Relaxed surfaces of Ti4TaV (C2/m)

Miller indices refer to the conventional cell with roughly a = 9.7 Å, b = 4.5 Å, c = 5.6 Å, beta = 124.8°. A slab's termination, or an adsorbate's site, needn't be the most stable one. Unless it was free, the lattice is the bulk crystal's, which may come from another functional.

A (010) slab with O added as an adsorbate (1 O, 8 Ta, 32 Ti and 8 V atoms, net moment 1.5 μB), relaxed in RPBE with the first 24 atoms held:
49
Lattice="8.1513 0 0 0.0769 11.4966 0 0 0 21.5516" pbc="T T F"
Ti 5.771 2.188 6.187
Ti 2.847 4.101 6.21
Ti 5.809 7.937 6.187
Ti 2.886 9.849 6.21
Ta 0.133 0.279 6.327
Ta 0.171 6.028 6.327
Ti 2.843 1.133 6.359
Ti 5.593 5.025 6.37
Ti 2.882 6.882 6.359
Ti 5.631 10.774 6.37
V 0.179 3.104 6.47
V 0.218 8.853 6.47
Ta 4.071 2.792 8.264
V 4.005 5.568 8.273
Ta 4.11 8.54 8.264
V 4.043 11.316 8.273
Ti 6.673 0.853 8.385
Ti 6.807 3.701 8.441
Ti 1.36 4.766 8.389
Ti 6.711 6.602 8.385
Ti 6.846 9.449 8.441
Ti 1.399 10.514 8.389
Ti 1.209 1.848 8.47
Ti 1.247 7.596 8.47
Ti 2.939 6.801 10.537
Ti 2.83 1.069 10.644
Ti 2.789 3.883 10.624
Ti 5.519 4.925 10.609
Ti 2.782 9.618 10.638
Ti 5.479 10.667 10.61
Ti 5.573 2.024 10.668
Ti 5.623 7.765 10.66
Ta 8.122 0.039 10.806
Ta 0.096 5.778 10.801
V 0.146 8.759 10.772
V 0.161 2.982 10.862
V 3.993 5.606 12.532
V 3.914 11.248 12.57
Ti 6.702 3.615 12.677
Ti 1.322 7.44 12.683
Ta 4.01 8.384 12.706
Ti 6.723 9.364 12.671
Ta 3.885 2.631 12.822
Ti 6.58 6.474 12.838
Ti 1.309 10.176 12.845
Ti 6.36 0.707 12.867
Ti 1.135 1.578 12.897
Ti 1.376 4.414 12.942
O 2.173 2.904 13.899

A (010) slab (8 Ta, 32 Ti and 8 V atoms, net moment 0.1 μB), relaxed in RPBE with the first 24 atoms held:
48
Lattice="8.1513 0 0 0.0769 11.4966 0 0 0 21.5516" pbc="T T F"
Ti 5.771 2.188 6.187
Ti 2.847 4.101 6.21
Ti 5.809 7.937 6.187
Ti 2.886 9.849 6.21
Ta 0.133 0.279 6.327
Ta 0.171 6.028 6.327
Ti 2.843 1.133 6.359
Ti 5.593 5.025 6.37
Ti 2.882 6.882 6.359
Ti 5.631 10.774 6.37
V 0.179 3.104 6.47
V 0.218 8.853 6.47
Ta 4.071 2.792 8.264
V 4.005 5.568 8.273
Ta 4.11 8.54 8.264
V 4.043 11.316 8.273
Ti 6.673 0.853 8.385
Ti 6.807 3.701 8.441
Ti 1.36 4.766 8.389
Ti 6.711 6.602 8.385
Ti 6.846 9.449 8.441
Ti 1.399 10.514 8.389
Ti 1.209 1.848 8.47
Ti 1.247 7.596 8.47
Ti 2.881 1.024 10.58
Ti 5.474 4.918 10.612
Ti 2.923 6.773 10.582
Ti 5.513 10.668 10.61
Ti 5.566 2.016 10.668
Ti 2.769 3.853 10.666
Ti 5.612 7.765 10.666
Ti 2.812 9.605 10.662
Ta 0.02 0.081 10.786
V 0.124 3.053 10.777
Ta 0.061 5.828 10.786
V 0.167 8.802 10.778
V 3.95 5.517 12.585
V 3.99 11.263 12.577
Ti 1.246 1.739 12.692
Ta 3.955 2.585 12.727
Ti 6.688 3.592 12.677
Ti 1.288 7.487 12.691
Ta 4 8.341 12.722
Ti 6.728 9.342 12.682
Ti 1.279 4.515 12.843
Ti 1.326 10.273 12.838
Ti 6.469 0.679 12.864
Ti 6.515 6.429 12.862
